Relaxed structures from a DFT study of one added water molecule (whole or as two hydroxyls) in amorphous InGaZnO4

They can include metastable forms and reference structures, such as a clean host or a free molecule. Learned potentials proposed many of the starting structures, and made any amorphous part.

A periodic cell (Ga24H2In24O97Zn24), relaxed in r2SCAN:
171
Lattice="12.9229 0 0 0 12.9229 0 0 0 12.9229" pbc="T T T"
Ga 11.187 1.917 0.015
O 8.472 8.181 0.028
O 5.757 0.725 0.083
O 9.705 2.96 0.058
Ga 6.931 4.893 0.19
Ga 12.654 10.768 0.357
In 3.749 0.459 0.661
O 1.576 3.989 0.656
O 10.773 0.187 0.828
O 8.659 5.393 0.763
O 11.238 9.741 0.785
O 6.246 10.59 0.773
Ga 9.635 6.919 0.894
Ga 3.35 4.123 1.205
O 7.967 0.066 1.448
O 5.059 7.988 1.41
In 7.051 8.787 1.43
O 3.353 11.078 1.369
Ga 0.138 0.729 1.655
O 12.064 2.324 1.664
O 6.825 3.629 1.704
O 0.256 11.801 1.724
Zn 6.532 1.31 1.815
Ga 1.824 6.925 1.817
O 2.02 0.884 1.908
In 12.796 4.357 1.898
In 9.142 3.738 1.985
Ga 5.125 11.163 2.053
Ga 9.567 0.096 2.24
O 3.269 5.83 2.174
O 8.65 9.76 2.429
O 4.927 -0.001 2.476
O 10.187 7.369 2.569
O 2.334 8.52 2.632
Zn 10.6 9.38 2.599
Zn 2.064 11.83 2.589
O 3.593 3.245 2.825
O 0.387 6.283 2.776
O 10.938 4.417 2.915
Ga 4.16 8.418 2.927
O 7.296 7.244 3.018
H 8.261 7.14 3.144
O 9.498 1.736 3.244
H 8.318 9.771 3.358
O 5.108 9.957 3.419
O 10.339 11.863 3.414
O 12.81 0.807 3.634
Ga 6.706 3.69 3.631
O 6.484 1.84 3.763
In 2.015 2.136 3.764
In 11.451 2.426 3.848
Zn 3.774 4.959 3.828
Zn 11.104 6.226 3.781
O 0.481 3.519 3.865
O 8.403 4.396 3.901
O 12.121 9.703 3.934
Zn 1.18 9.299 4.042
Zn 5.025 0.627 4.347
O 1.547 11.206 4.281
O 5.631 4.95 4.357
In 12.326 11.869 4.403
Ga 6.29 6.652 4.475
O 4.65 7.53 4.463
Zn 0.958 6.29 4.713
O 3.186 0.899 4.817
Zn 8.159 1.358 4.759
O 7.955 9.888 4.935
Zn 9.204 11.357 4.866
Zn 5.94 10.232 5.12
O 2.731 5.522 5.375
O 12.162 5.717 5.427
O 10.246 7.742 5.481
O 1.539 8.012 5.487
Zn 9.248 4.03 5.611
O 5.093 12.044 5.606
Zn 11.442 9.265 5.677
Ga 8.56 8.4 5.841
O 11.031 2.96 5.852
Zn 12.862 3.919 5.918
Zn 3.38 7.399 5.9
In 2.669 12.178 5.944
O 8.195 12.687 5.915
O 7.812 2.792 6.002
O 7.164 7.182 5.97
O 10.879 11.471 6.056
O 1.751 2.999 6.299
O 0.598 12.782 6.377
Ga 2.898 4.357 6.8
Zn 10.932 6.34 6.803
O 2.495 10.39 6.92
Zn 6.497 12.046 6.934
O 5.867 9.871 7.026
Zn 1.24 8.978 7.192
O 4.567 3.741 7.293
O 9.674 4.887 7.375
O 12.318 9.539 7.367
O 8.61 8.772 7.637
In 0.991 1.577 7.71
Ga 7.659 2.223 7.691
O 4.125 7.737 7.691
Zn 4.094 9.898 7.745
In 12.4 11.646 7.732
In 9.422 12.419 7.668
O 2.914 0.566 7.849
O 6.27 1.009 7.924
In 6.506 8.087 7.918
O 12.798 3.558 8.03
In 10.858 2.827 8.129
O 9.267 1.489 8.222
In 4.416 1.937 8.313
O 2.326 5.366 8.256
O 12.023 0.888 8.481
O 11.294 7.168 8.462
O 7.611 11.768 8.645
Zn 5.75 4.614 8.663
In 10.406 9.101 8.67
Ga 8.505 5.198 8.787
O 6.863 6.194 8.76
O 7.499 3.607 8.896
Ga 2.986 6.978 8.935
O 10.593 11.23 8.872
O 1.455 8.036 8.957
Zn 0.82 4.624 9.253
O 3.976 10.759 9.462
O 0.813 11.7 9.487
Ga 12.71 7.508 9.564
Ga 6.475 12.884 9.716
In 2.851 12.514 9.832
O 4.685 3.519 9.994
O 6.296 8.746 9.996
O 4.73 0.734 10.052
O 1.495 1.451 10.052
O 10.354 3.64 10.053
Zn 8.027 10.561 10.191
O 9.057 8.93 10.325
O 9.005 5.94 10.388
O 11.909 8.954 10.401
In 12.553 0.394 10.482
O 12.849 5.924 10.49
O 3.799 6.491 10.507
Zn 0.356 10.252 10.618
Ga 5.142 10.034 10.671
O 7.405 1.133 10.764
O 1.888 4.298 10.948
In 8.8 2.61 11.017
Ga 3.722 4.705 10.977
In 7.637 7.396 10.992
O 6.352 11.417 10.968
O 10.557 1.038 11.231
In 10.817 5.325 11.282
In 5.592 2.182 11.531
O 11.941 11.577 11.705
O 7.067 3.637 11.8
In 1.687 2.426 11.95
O 4.023 9.24 11.918
O 8.944 11.165 11.939
O 2.899 12.236 11.939
In 10.281 9.114 11.995
Ga 10.261 12.337 12.111
Ga 0.889 5.442 12.17
O 6.334 6.495 12.339
O 10.831 7.074 12.434
O 1.129 9.932 12.396
O 0.057 1.271 12.48
In 4.273 7.154 12.576
Ga 2.853 10.491 12.602
O 3.619 2.379 12.677
O 12.219 4.64 12.724
O 4.295 4.929 12.728
Zn 7.18 12.061 12.786
O 1.878 6.836 12.886

A periodic cell (Ga24H2In24O97Zn24), relaxed in HSE06:
171
Lattice="12.9229 0 0 0 12.9229 0 0 0 12.9229" pbc="T T T"
Ga 11.192 1.905 0.02
O 8.464 8.172 0.029
O 5.749 0.736 0.082
O 9.698 2.923 0.089
Ga 6.96 4.886 0.191
Ga 12.661 10.757 0.336
In 3.748 0.458 0.648
O 1.567 3.987 0.655
O 10.785 0.177 0.83
O 8.686 5.378 0.753
O 11.243 9.734 0.758
O 6.254 10.585 0.804
Ga 9.636 6.914 0.886
Ga 3.33 4.153 1.213
O 7.978 0.069 1.442
O 5.066 7.983 1.4
In 7.055 8.783 1.434
O 3.345 11.069 1.361
Ga 0.133 0.715 1.652
O 12.075 2.311 1.658
O 6.848 3.642 1.703
O 0.261 11.792 1.695
Zn 6.533 1.294 1.816
Ga 1.809 6.921 1.821
O 2.017 0.874 1.901
In 12.803 4.332 1.895
In 9.156 3.735 1.991
Ga 5.104 11.149 2.058
Ga 9.574 0.099 2.235
O 3.255 5.838 2.188
O 8.652 9.719 2.439
O 4.912 12.912 2.461
O 10.207 7.348 2.553
O 2.333 8.507 2.636
Zn 10.61 9.357 2.579
Zn 2.054 11.822 2.581
O 3.579 3.259 2.816
O 0.387 6.255 2.786
O 10.955 4.388 2.907
Ga 4.159 8.397 2.917
O 7.299 7.228 3.012
H 8.259 7.128 3.137
O 9.515 1.723 3.249
H 8.327 9.749 3.366
O 5.081 9.945 3.421
O 10.319 11.843 3.395
O 12.779 0.774 3.617
Ga 6.722 3.687 3.622
In 2.028 2.125 3.729
Zn 11.158 6.203 3.741
O 6.484 1.84 3.756
Zn 3.789 4.964 3.837
In 11.461 2.409 3.85
O 0.487 3.476 3.859
O 8.422 4.367 3.899
O 12.122 9.692 3.926
Zn 1.188 9.304 4.051
Zn 5.013 0.62 4.335
O 5.652 4.946 4.348
O 1.52 11.223 4.281
O 4.647 7.505 4.447
In 12.297 11.843 4.362
Ga 6.295 6.65 4.475
Zn 0.966 6.293 4.735
O 3.17 0.9 4.814
Zn 8.16 1.365 4.758
O 7.956 9.893 4.93
Zn 9.205 11.362 4.87
Zn 5.939 10.243 5.115
O 2.736 5.512 5.388
O 12.166 5.709 5.427
O 10.242 7.774 5.501
O 1.546 8.018 5.494
Zn 9.26 4.006 5.623
O 5.118 12.051 5.597
Zn 11.444 9.286 5.685
O 11.037 2.944 5.848
Ga 8.555 8.415 5.848
Zn 12.85 3.901 5.929
Zn 3.387 7.394 5.9
In 2.63 12.202 5.948
O 8.216 12.693 5.924
O 7.81 2.788 6.007
O 7.16 7.202 5.963
O 10.902 11.476 6.031
O 1.731 3.011 6.349
O 0.605 12.813 6.417
Ga 2.887 4.359 6.82
Zn 10.92 6.351 6.791
O 2.514 10.408 6.896
Zn 6.503 12.071 6.932
O 5.868 9.864 7.026
Zn 1.249 9.004 7.195
O 4.547 3.736 7.317
O 9.676 4.891 7.382
O 12.333 9.572 7.37
O 8.605 8.784 7.643
In 0.99 1.581 7.741
Ga 7.657 2.232 7.696
O 4.108 7.746 7.698
Zn 4.098 9.91 7.747
In 12.392 11.666 7.727
In 9.412 12.435 7.673
O 2.92 0.584 7.868
O 6.271 1.022 7.932
In 6.513 8.099 7.921
O 12.776 3.553 8.06
O 9.271 1.5 8.204
In 10.856 2.825 8.158
In 4.422 1.937 8.325
O 2.322 5.378 8.268
O 11.302 7.201 8.44
O 12.022 0.894 8.508
Zn 5.744 4.617 8.67
O 6.86 6.204 8.74
In 10.399 9.108 8.668
O 7.611 11.789 8.652
Ga 8.494 5.205 8.779
O 10.58 11.231 8.834
O 7.488 3.623 8.878
Ga 2.977 6.99 8.943
O 1.447 8.043 8.962
Zn 0.811 4.639 9.255
O 3.976 10.764 9.471
O 0.815 11.714 9.483
Ga 12.701 7.521 9.56
Ga 6.478 12.892 9.727
In 2.856 12.519 9.834
O 4.678 3.528 10.014
O 6.298 8.737 10.002
O 4.738 0.74 10.053
O 1.498 1.449 10.063
O 10.328 3.637 10.078
Zn 8.04 10.58 10.198
O 9.058 8.938 10.329
O 9.007 5.957 10.371
O 11.899 8.964 10.396
In 12.566 0.397 10.49
O 12.829 5.937 10.486
O 3.783 6.494 10.514
Zn 0.357 10.255 10.601
Ga 5.149 10.034 10.665
O 7.403 1.152 10.758
O 1.869 4.304 10.957
Ga 3.702 4.71 10.984
In 7.642 7.398 10.992
O 6.355 11.415 10.968
In 8.801 2.603 11.06
O 10.565 1.036 11.243
In 10.813 5.332 11.271
In 5.588 2.185 11.531
O 11.952 11.587 11.698
O 7.069 3.625 11.81
In 1.687 2.433 11.948
O 4.04 9.239 11.92
O 8.956 11.175 11.937
O 2.921 12.23 11.934
In 10.28 9.101 11.987
Ga 10.277 12.334 12.114
Ga 0.868 5.451 12.17
O 6.345 6.473 12.327
O 10.813 7.073 12.417
O 1.139 9.939 12.375
O 0.062 1.283 12.471
In 4.299 7.153 12.564
Ga 2.862 10.487 12.593
O 3.608 2.369 12.664
O 12.206 4.655 12.727
O 4.263 4.946 12.731
Zn 7.18 12.049 12.8
O 1.85 6.83 12.899

A periodic cell (Ga24H2In24O97Zn24), relaxed in r2SCAN:
171
Lattice="12.9229 0 0 0 12.9229 0 0 0 12.9229" pbc="T T T"
Ga 11.185 1.935 0.038
O 5.864 0.702 0.132
O 9.658 2.921 0.11
Ga 6.99 5.025 0.204
Ga 12.666 10.834 0.291
O 8.815 5.486 0.608
In 3.805 0.443 0.669
O 1.579 3.987 0.66
O 11.187 9.902 0.728
O 10.741 0.194 0.813
O 6.25 10.458 0.765
Ga 9.667 7.08 0.946
Ga 3.352 4.183 1.22
O 4.753 8.122 1.314
In 6.851 8.484 1.287
O 3.34 11.063 1.322
Ga 0.171 0.759 1.672
O 12.053 2.338 1.682
O 6.886 3.825 1.677
O 0.292 11.832 1.667
O 7.992 12.56 1.669
Ga 1.78 6.953 1.825
O 2.058 0.906 1.918
Zn 6.606 0.986 1.918
In 9.151 3.873 1.946
In 12.8 4.369 1.925
H 8.248 10.722 2.046
Ga 5.094 11.028 2.021
O 3.222 5.855 2.192
Ga 9.655 0.004 2.292
O 8.475 9.807 2.331
O 10.386 7.602 2.521
O 4.939 12.803 2.483
Zn 10.74 9.567 2.598
Zn 2.073 11.829 2.561
O 2.254 8.536 2.669
O 3.634 3.29 2.821
O 0.37 6.281 2.794
O 7.202 7.189 2.821
O 10.935 4.473 2.93
Ga 4.077 8.383 2.964
O 9.544 1.575 3.315
H 8.231 9.76 3.334
O 10.388 11.599 3.347
O 5.022 9.922 3.461
O 12.769 0.784 3.618
Ga 6.697 3.696 3.561
O 6.508 1.823 3.689
In 2.071 2.18 3.757
Zn 3.822 5.023 3.845
Zn 11.063 6.307 3.771
In 11.436 2.427 3.857
O 0.482 3.493 3.86
O 8.436 4.264 3.897
O 12.212 9.736 4.03
Zn 1.259 9.354 4.127
Zn 5.042 0.617 4.335
Ga 6.322 6.68 4.29
O 1.607 11.265 4.281
O 5.67 4.941 4.365
O 4.585 7.441 4.437
In 12.377 11.886 4.497
Zn 0.962 6.294 4.715
O 3.23 0.956 4.834
Zn 8.157 1.344 4.766
O 8.033 9.853 4.788
Zn 9.277 11.347 4.934
Zn 5.979 10.233 5.08
O 2.713 5.521 5.378
O 12.188 5.702 5.439
O 10.269 7.588 5.401
O 1.502 8.016 5.546
Zn 9.243 3.983 5.624
Zn 11.619 8.931 5.633
O 5.095 12.045 5.602
Ga 8.59 8.325 5.691
O 11.036 2.962 5.862
Zn 12.87 3.915 5.915
O 7.139 7.205 5.853
Zn 3.367 7.393 5.911
O 8.154 12.648 5.897
O 7.795 2.757 6.019
In 2.719 12.215 5.95
O 10.869 11.806 6.081
O 1.745 3.014 6.309
O 0.642 12.796 6.386
Ga 2.882 4.378 6.812
Zn 10.951 6.243 6.824
O 2.526 10.393 6.875
Zn 6.483 12.056 6.946
O 5.919 9.879 6.979
Zn 1.241 9.041 7.239
O 4.55 3.775 7.315
O 12.29 9.598 7.285
O 9.669 4.848 7.403
O 8.667 8.761 7.488
In 1.001 1.598 7.715
Ga 7.641 2.248 7.722
O 4.116 7.766 7.685
Zn 4.133 9.9 7.685
In 12.367 11.705 7.724
In 9.417 12.493 7.656
In 6.57 8.088 7.831
O 2.933 0.61 7.858
O 6.253 1.032 7.95
O 12.792 3.575 8.047
In 10.853 2.866 8.162
O 9.258 1.538 8.265
O 2.298 5.395 8.262
In 4.419 1.985 8.365
O 11.321 7.207 8.403
O 12.033 0.925 8.496
Zn 5.743 4.657 8.649
In 10.403 9.131 8.598
O 7.608 11.825 8.647
O 6.881 6.217 8.719
Ga 8.511 5.204 8.82
O 10.568 11.251 8.847
O 7.478 3.635 8.917
Ga 2.966 7.012 8.916
O 1.436 8.076 8.985
Zn 0.795 4.649 9.271
O 4.048 10.845 9.365
O 0.832 11.73 9.45
Ga 12.687 7.51 9.577
Ga 6.465 0.004 9.737
In 2.872 12.544 9.821
O 6.304 8.764 9.924
O 4.702 3.547 10.01
O 4.738 0.782 10.108
O 1.521 1.474 10.071
O 10.313 3.725 10.082
Zn 8.049 10.614 10.145
O 9.06 8.979 10.261
O 8.987 6.017 10.395
O 11.897 8.994 10.35
In 12.582 0.439 10.487
O 12.811 5.935 10.51
O 3.784 6.499 10.48
Ga 5.148 10.052 10.59
Zn 0.367 10.267 10.552
O 7.399 1.19 10.781
In 8.789 2.664 11.038
O 1.866 4.301 10.957
Ga 3.697 4.713 10.961
In 7.631 7.474 10.985
O 6.35 11.427 10.957
O 10.576 1.1 11.236
In 10.744 5.385 11.388
In 5.631 2.231 11.6
O 11.942 11.629 11.641
O 7.066 3.755 11.801
O 3.973 9.266 11.782
In 10.294 9.162 11.938
O 8.933 11.223 11.898
O 2.92 12.264 11.927
In 1.728 2.423 11.981
Ga 10.265 12.378 12.074
Ga 0.851 5.439 12.176
O 1.119 9.959 12.338
O 0.071 1.295 12.505
O 6.337 6.68 12.476
In 4.136 7.186 12.516
O 10.879 7.174 12.454
Ga 2.849 10.505 12.549
O 3.674 2.367 12.696
O 4.259 4.978 12.706
O 12.187 4.651 12.76
Zn 7.168 11.946 12.776
O 1.826 6.848 12.888
O 8.496 8.269 12.911

A periodic cell (Ga24H2In24O97Zn24), relaxed in HSE06:
171
Lattice="12.9229 0 0 0 12.9229 0 0 0 12.9229" pbc="T T T"
Ga 11.183 1.927 0.048
O 5.858 0.704 0.128
O 9.65 2.897 0.142
Ga 7.004 5.021 0.196
Ga 12.679 10.826 0.27
O 8.826 5.485 0.6
In 3.805 0.439 0.652
O 1.569 3.989 0.663
O 11.201 9.894 0.706
O 10.751 0.188 0.821
O 6.243 10.456 0.78
Ga 9.663 7.083 0.937
Ga 3.327 4.221 1.233
O 4.771 8.097 1.305
In 6.858 8.502 1.307
O 3.333 11.057 1.316
O 0.304 11.831 1.633
Ga 0.165 0.751 1.669
O 12.06 2.334 1.678
O 6.908 3.846 1.678
O 8.003 12.552 1.675
Ga 1.768 6.956 1.828
O 2.054 0.905 1.91
Zn 6.606 0.962 1.918
In 9.159 3.893 1.945
In 12.799 4.358 1.925
Ga 5.075 11.021 2.024
H 8.242 10.734 2.063
O 3.212 5.871 2.209
O 8.463 9.82 2.343
Ga 9.665 12.918 2.297
O 10.395 7.599 2.503
O 4.924 12.797 2.469
Zn 10.758 9.566 2.585
Zn 2.064 11.83 2.552
O 2.261 8.53 2.668
O 3.618 3.308 2.814
O 0.373 6.265 2.798
O 7.2 7.199 2.82
O 10.944 4.464 2.923
Ga 4.082 8.359 2.949
O 9.563 1.545 3.335
H 8.232 9.769 3.343
O 10.39 11.583 3.342
O 5.02 9.903 3.451
O 12.738 0.756 3.599
Ga 6.713 3.691 3.553
O 6.503 1.822 3.681
In 2.081 2.175 3.721
Zn 11.087 6.306 3.755
In 11.44 2.413 3.852
O 0.484 3.458 3.85
O 8.454 4.23 3.893
Zn 3.836 5.03 3.857
O 12.219 9.739 4.035
Zn 1.269 9.363 4.126
Zn 5.025 0.613 4.325
O 5.691 4.94 4.349
Ga 6.329 6.681 4.288
O 1.596 11.28 4.28
O 4.584 7.422 4.425
In 12.369 11.879 4.501
Zn 0.966 6.295 4.73
O 3.21 0.959 4.829
Zn 8.155 1.349 4.764
O 8.04 9.855 4.793
Zn 9.281 11.351 4.931
Zn 5.973 10.235 5.079
O 2.715 5.508 5.39
O 12.192 5.698 5.444
O 10.275 7.604 5.404
O 1.509 8.023 5.545
Zn 9.255 3.955 5.634
Zn 11.628 8.944 5.643
O 5.104 12.046 5.593
Ga 8.595 8.332 5.693
O 7.142 7.222 5.844
O 11.043 2.949 5.852
Zn 12.853 3.898 5.92
Zn 3.372 7.384 5.909
O 8.168 12.651 5.9
O 7.791 2.753 6.023
In 2.694 12.231 5.951
O 10.878 11.806 6.079
O 1.718 3.02 6.35
O 0.636 12.805 6.406
Ga 2.865 4.373 6.828
Zn 10.941 6.247 6.821
O 2.54 10.412 6.862
Zn 6.49 12.077 6.937
O 5.918 9.868 6.98
Zn 1.253 9.059 7.237
O 4.524 3.76 7.331
O 12.302 9.62 7.289
O 9.675 4.842 7.417
O 8.674 8.755 7.491
In 9.418 12.501 7.647
In 0.993 1.594 7.735
Ga 7.642 2.25 7.725
O 4.091 7.771 7.689
Zn 4.134 9.902 7.693
In 12.361 11.715 7.731
In 6.587 8.097 7.831
O 2.929 0.623 7.872
O 6.253 1.041 7.952
O 12.768 3.564 8.078
O 9.267 1.542 8.238
In 10.846 2.869 8.193
O 2.29 5.398 8.272
In 4.421 1.978 8.372
O 11.327 7.234 8.388
O 12.037 0.922 8.519
Zn 5.735 4.65 8.643
In 10.4 9.136 8.601
O 7.615 11.844 8.646
O 6.872 6.216 8.677
Ga 8.492 5.211 8.81
O 10.555 11.248 8.821
O 7.469 3.643 8.901
Ga 2.954 7.015 8.922
O 1.427 8.078 8.985
Zn 0.787 4.653 9.274
O 4.043 10.84 9.379
O 0.834 11.738 9.448
Ga 12.68 7.52 9.572
Ga 6.474 0.009 9.74
In 2.877 12.544 9.822
O 6.308 8.748 9.925
O 4.692 3.549 10.022
O 4.745 0.778 10.1
O 1.522 1.467 10.086
O 10.294 3.717 10.116
Zn 8.074 10.642 10.148
O 9.063 8.991 10.268
O 11.891 9.001 10.349
O 8.98 6.029 10.378
In 12.593 0.443 10.497
O 12.798 5.946 10.506
O 3.762 6.495 10.487
Zn 0.372 10.266 10.54
Ga 5.161 10.047 10.584
O 7.398 1.207 10.771
O 6.361 11.422 10.949
O 1.85 4.303 10.969
Ga 3.681 4.71 10.968
In 7.641 7.484 10.992
In 8.785 2.662 11.084
O 10.582 1.1 11.254
In 10.742 5.395 11.373
In 5.624 2.223 11.594
O 11.954 11.64 11.636
O 7.062 3.733 11.815
O 3.996 9.263 11.787
In 10.292 9.159 11.935
O 8.947 11.236 11.901
O 2.945 12.252 11.92
In 1.726 2.428 11.983
Ga 10.283 12.378 12.084
Ga 0.838 5.448 12.177
O 1.133 9.963 12.32
O 6.342 6.653 12.444
O 10.852 7.178 12.432
O 0.072 1.31 12.501
In 4.157 7.182 12.505
Ga 2.862 10.499 12.54
O 3.665 2.343 12.67
O 4.232 4.983 12.712
O 12.176 4.681 12.768
Zn 7.169 11.932 12.783
O 1.817 6.842 12.899
O 8.483 8.271 12.917
